Relaxed surfaces of Al2Ga4P4S3 (Cmc21)

Miller indices refer to the conventional cell with roughly a = 26.5 Å, b = 6.6 Å, c = 6.3 Å. A slab's termination, or an adsorbate's site, needn't be the most stable one. Unless it was free, the lattice is the bulk crystal's, which may come from another functional.

A (100) slab (4 Al, 8 Ga, 8 P and 6 S atoms), relaxed in r2SCAN with the first 12 atoms held:
26
Lattice="6.2632 0 0 0 6.6236 0 0 0 25.4237" pbc="T T F"
Al 0.001 1.055 10.647
Al 3.133 5.568 10.647
S 3.958 1.083 10.769
S 0.827 5.541 10.769
P 0.817 2.202 12.567
P 3.948 4.422 12.567
Ga 3.173 2.206 12.654
Ga 0.042 4.418 12.654
Ga 0.054 1.126 14.522
Ga 3.186 5.497 14.522
P 3.963 1.094 14.564
P 0.831 5.53 14.564
S 3.63 1.21 6.477
S 0.498 5.413 6.477
Al 5.224 0.037 7.413
Al 2.092 6.587 7.413
S 0.518 1.489 8.56
S 3.65 5.134 8.56
P 0.84 2.225 16.468
Ga 3.205 2.164 16.547
P 3.971 4.398 16.468
Ga 0.073 4.46 16.547
Ga 6.086 0.782 17.99
Ga 2.954 5.842 17.99
P 3.921 1.21 18.582
P 0.79 5.414 18.582

A (010) slab (16 Al, 32 Ga, 32 P and 24 S atoms), relaxed in r2SCAN:
104
Lattice="6.2632 0 0 0 26.5638 0 0 0 28.3108" pbc="T T F"
P 3.905 17.158 6.66
P 3.952 21.01 6.785
S 3.672 13.293 7.314
Ga 6.02 17.296 7.37
Ga 6.094 21.139 7.539
S 0.871 15.395 7.904
Ga 3.309 19.04 7.938
S 0.953 10.773 8.011
Al 3.251 15.325 7.977
P 0.92 19.138 8.061
P 0.837 23.119 8.091
Ga 2.997 22.401 8.336
Al 2.46 12.185 8.784
Al 6.192 11.217 9.888
P 3.913 7.488 10.026
Al 0.091 15.091 10.03
P 3.91 3.658 10.109
S 4.064 15.252 10.17
P 4.02 19.014 10.231
S 3.977 11.287 10.303
Ga 0.117 18.953 10.327
Ga 0.109 22.818 10.305
P 4 22.89 10.376
S 3.892 26.56 10.46
S 1.06 13.126 10.562
Ga 6.045 7.566 10.741
Ga 6.023 3.739 10.834
Ga 3.32 5.6 11.288
Ga 3.206 9.318 11.286
P 0.901 16.936 11.326
Ga 3.267 17.104 11.349
Al 3.229 1.851 11.443
P 0.921 5.645 11.396
P 0.83 9.534 11.368
P 0.886 20.878 11.428
Ga 3.244 20.899 11.412
S 0.865 1.856 11.5
S 0.845 24.67 11.521
Al 3.148 24.799 11.516
P 3.957 9.517 13.54
S 4.002 1.845 13.635
P 4.008 5.643 13.586
Ga 0.05 9.48 13.584
S 3.933 13.234 13.615
Ga 0.117 17.034 13.567
P 4.016 16.956 13.569
Ga 0.111 20.869 13.647
P 4.016 20.854 13.62
Al 0.047 1.717 13.658
Ga 0.1 5.62 13.656
Al 0.028 24.734 13.666
S 3.978 24.667 13.654
Al 3.159 11.452 14.645
P 0.884 3.674 14.742
Ga 3.249 3.752 14.744
P 0.884 7.572 14.691
Ga 3.242 7.588 14.664
S 0.846 11.385 14.657
Al 3.178 14.999 14.653
S 0.87 15.127 14.676
P 0.876 18.925 14.725
Ga 3.232 18.902 14.655
Ga 3.181 22.762 14.727
S 0.801 26.516 14.696
P 0.826 22.799 14.771
S 3.977 11.388 16.789
Al 0.016 11.517 16.795
S 3.997 15.138 16.81
Ga 0.112 7.617 16.899
P 4.017 7.596 16.883
Al 0.097 15.133 16.868
P 4.052 18.927 16.915
P 3.961 22.815 16.943
P 4.032 3.654 16.985
Ga 0.136 3.822 16.962
Ga 0.188 18.882 17.023
Ga 0.074 22.6 17.025
Ga 2.892 17.021 17.477
Ga 2.913 20.848 17.57
S 4.192 26.408 17.748
P 0.869 9.608 17.935
S 0.761 13.278 17.851
Ga 3.249 5.671 17.984
Ga 3.24 9.536 18.006
S 0.845 24.569 18.008
S 0.932 1.97 18.141
P 0.889 5.732 18.08
P 0.778 16.939 18.202
Al 3.222 1.809 18.281
P 0.781 20.77 18.285
Al 3.061 24.499 18.422
Al 5.592 25.467 19.526
Ga 6.129 9.119 19.975
P 4.051 5.856 20.249
P 3.968 9.838 20.22
Al 0.12 2.043 20.334
S 4.085 24.055 20.3
S 4.003 2.113 20.407
Ga 0.177 5.758 20.373
Ga 2.962 7.858 20.772
Ga 2.889 4.014 20.94
S 0.541 0.011 20.997
P 0.82 7.728 21.525
P 0.774 3.876 21.651

A (110) slab (8 Al, 16 Ga, 16 P and 12 S atoms), relaxed in r2SCAN with the first 18 atoms held:
52
Lattice="6.2632 0 0 0 13.6886 0 0 0 26.3464" pbc="T T F"
Ga 3.186 6.329 11.232
P 0.831 6.297 11.274
S 3.958 0.503 11.548
Al 0.001 0.377 11.552
P 0.817 2.518 12.2
Ga 3.173 2.603 12.182
Al 0.001 10.617 12.412
S 3.958 10.505 12.468
S 0.794 12.583 12.95
P 3.963 6.826 13.397
Ga 0.054 6.874 13.418
Ga 3.173 8.947 14.013
P 0.817 9.031 13.989
Ga 0.042 3.139 14.329
P 3.948 3.055 14.353
Ga 3.186 5.212 14.924
P 0.831 5.26 14.945
S 3.925 13.192 15.393
P 3.901 5.182 6.775
Ga 6.048 5.476 7.464
P 0.787 7.537 7.475
P 3.861 1.428 7.697
Ga 2.955 6.939 7.898
Ga 5.981 1.69 8.367
Ga 3.262 3.583 8.408
P 0.868 3.675 8.489
S 3.853 11.619 8.934
S 0.819 13.687 9.428
Al 3.185 13.663 9.426
Ga 0.063 7.873 9.684
P 3.954 7.987 9.722
S 0.809 9.986 10.361
Al 3.111 10.131 10.36
P 3.953 4.183 10.621
Ga 0.047 4.166 10.699
Al 3.125 1.465 15.919
S 0.819 1.606 15.887
P 3.951 9.583 16.123
Ga 0.055 9.374 16.208
S 0.83 11.533 16.711
Al 3.124 11.721 16.858
P 4.014 5.836 17.089
Ga 0.153 5.807 17.174
Ga 2.879 7.861 17.233
P 0.741 7.956 17.922
Al 0.053 2.196 17.991
S 3.948 2.163 17.968
Ga 2.845 4.149 18.126
Al 5.855 12.612 18.235
P 0.732 4.26 18.852
S 3.951 11.847 18.909
S 0.672 0.497 19.251

A (510) slab (12 Al, 24 Ga, 24 P and 18 S atoms), relaxed in r2SCAN:
78
Lattice="6.2632 0 0 0 21.2276 0 0 0 26.5471" pbc="T T F"
S 0.847 0.702 6.398
P 0.734 4.239 7.388
Al 2.392 0.419 7.909
Al 6.255 2.061 7.89
S 3.966 2.16 7.875
S 3.716 19.882 7.853
P 0.757 7.964 7.962
Ga 2.855 4.084 8.059
P 0.787 11.655 8.54
Ga 2.876 7.797 8.673
Ga 0.138 5.901 8.878
P 4.007 5.824 9.068
P 0.813 15.394 9.06
Ga 2.913 11.55 9.231
Ga 0.191 9.608 9.52
P 4.049 9.575 9.615
S 1.078 1.256 9.813
Ga 2.944 15.302 9.773
Al 3.196 19.216 9.841
S 0.889 19.014 9.898
Ga 0.199 13.349 10.034
P 4.066 13.317 10.182
P 4.044 17.147 10.625
Ga 0.142 16.942 10.652
Al 0.101 20.826 10.996
S 0.874 5.544 11.143
S 4.073 20.856 11.227
Al 3.17 5.476 11.287
P 0.876 9.205 11.785
Ga 3.232 9.233 11.837
S 3.949 3.529 11.92
P 0.901 13.015 12.299
Ga 3.254 12.959 12.421
Al 0.08 7.12 12.583
S 4.02 7.179 12.578
Ga 3.267 16.834 12.846
P 0.911 16.785 12.867
Ga 0.144 10.964 13.132
P 0.911 20.665 13.246
P 4.042 10.896 13.301
Ga 3.275 20.597 13.415
Ga 0.136 14.727 13.701
P 4.043 14.776 13.68
S 0.888 3.155 13.97
Al 3.211 3.214 13.964
Ga 0.123 18.602 14.126
P 4.032 18.546 14.248
S 0.818 6.804 14.627
Ga 0.101 1.101 14.71
P 4.007 1.129 14.762
Al 0.038 4.858 15.26
S 0.942 10.705 15.32
S 4.005 4.79 15.404
Al 3.232 10.735 15.551
P 0.912 14.415 15.922
Ga 3.274 14.619 15.895
P 0.935 18.245 16.365
Ga 3.33 18.213 16.513
S 4.021 12.547 16.649
S 4.209 9.077 16.734
Al 0.064 12.346 16.706
Ga 6.075 16.259 16.774
P 0.917 0.759 16.932
Ga 3.322 0.726 17.028
Ga 6.044 20.012 17.316
P 0.876 4.51 17.479
P 3.945 16.167 17.487
Ga 3.269 4.432 17.669
Ga 6.007 2.537 17.874
P 3.918 19.906 18.007
Ga 5.987 6.25 18.488
P 3.889 2.37 18.585
Al 5.523 9.915 18.638
S 0.834 8.174 18.672
Al 3.124 8.273 18.657
S 0.584 11.68 18.694
P 3.865 6.094 19.159
S 3.978 9.632 20.149

A (310) slab (16 Al, 32 Ga, 32 P and 24 S atoms), relaxed in r2SCAN with the first 36 atoms held:
104
Lattice="6.2632 0 0 0 33.1735 0 0 0 24.8841" pbc="T T F"
P 0.831 16.523 10.807
Ga 3.186 16.471 10.806
P 0.831 33.11 10.807
Ga 3.186 33.057 10.806
Ga 0.042 14.329 11.061
P 3.948 14.261 11.116
P 3.948 30.848 11.116
Ga 0.042 30.916 11.061
S 0.794 9.881 11.434
S 0.794 26.468 11.434
Al 0.001 7.861 11.7
Al 0.001 24.448 11.7
S 3.958 7.779 11.795
S 3.958 24.366 11.795
P 0.831 3.437 12.325
Ga 3.186 3.451 12.274
P 0.831 20.024 12.325
Ga 3.186 20.038 12.274
Ga 0.054 1.233 12.61
P 3.963 1.247 12.559
Ga 0.054 17.82 12.61
P 3.963 17.834 12.559
S 0.827 13.492 13.089
S 0.827 30.079 13.089
Al 3.133 13.41 13.184
Al 3.133 29.997 13.184
S 3.925 11.39 13.45
S 3.925 27.976 13.45
Ga 3.173 6.942 13.823
P 0.817 7.01 13.768
Ga 3.173 23.529 13.823
P 0.817 23.596 13.768
P 3.963 4.748 14.077
Ga 0.054 4.8 14.078
P 3.963 21.334 14.077
Ga 0.054 21.387 14.078
P 0.765 16.155 6.826
P 3.921 13.751 7.102
Ga 2.927 15.784 7.421
S 0.823 9.788 7.642
Ga 6.086 14.242 7.67
S 0.772 26.326 7.68
S 3.836 7.503 8.21
S 3.842 24.06 8.198
P 0.776 3.089 8.332
P 0.748 19.684 8.28
Al 2.722 25.89 8.436
Al 2.746 9.348 8.507
P 3.896 0.615 8.654
Ga 0.132 17.449 8.708
P 4.001 17.379 8.742
Ga 2.939 2.673 8.947
Ga 2.889 19.395 8.903
Ga 6.051 1.178 9.138
S 4.035 27.584 9.117
Ga 3.177 13.059 9.219
P 0.692 29.658 9.209
P 0.811 12.944 9.342
Al 0.017 10.685 9.509
Al 0.092 27.393 9.515
S 3.972 10.892 9.564
Ga 2.836 29.384 9.743
Al 3.12 6.536 10.05
S 0.814 6.464 10.063
S 0.82 23.03 10.081
Al 3.12 23.128 10.053
Ga 0.069 4.253 10.246
P 3.962 4.339 10.221
Ga 0.094 20.791 10.227
P 3.982 20.934 10.24
P 0.85 0.337 14.644
Ga 3.201 17.018 14.638
Ga 3.225 0.48 14.657
P 0.83 16.932 14.663
Al 6.252 14.735 14.835
S 3.945 14.807 14.821
Al 6.252 31.317 14.832
S 3.951 31.414 14.803
Ga 5.968 25.061 15.141
S 0.84 10.379 15.32
Al 3.148 10.586 15.375
Al 3.224 27.051 15.369
P 3.943 8.327 15.542
Ga 0.046 8.212 15.665
Ga 2.919 20.093 15.746
P 3.824 24.787 15.675
S 0.903 26.861 15.767
Ga 6.07 18.598 15.937
Ga 6.021 1.876 15.981
P 0.869 3.892 16.143
Ga 3.263 3.822 16.176
P 0.764 20.656 16.23
Al 5.878 11.923 16.377
Al 5.854 28.554 16.448
P 3.88 1.587 16.604
P 3.908 18.182 16.552
S 0.705 13.768 16.674
S 0.711 30.385 16.687
Ga 2.954 7.029 17.214
S 3.955 11.483 17.242
S 3.904 28.118 17.204
Ga 6.059 5.487 17.463
P 0.789 7.52 17.782
P 3.897 5.116 18.058
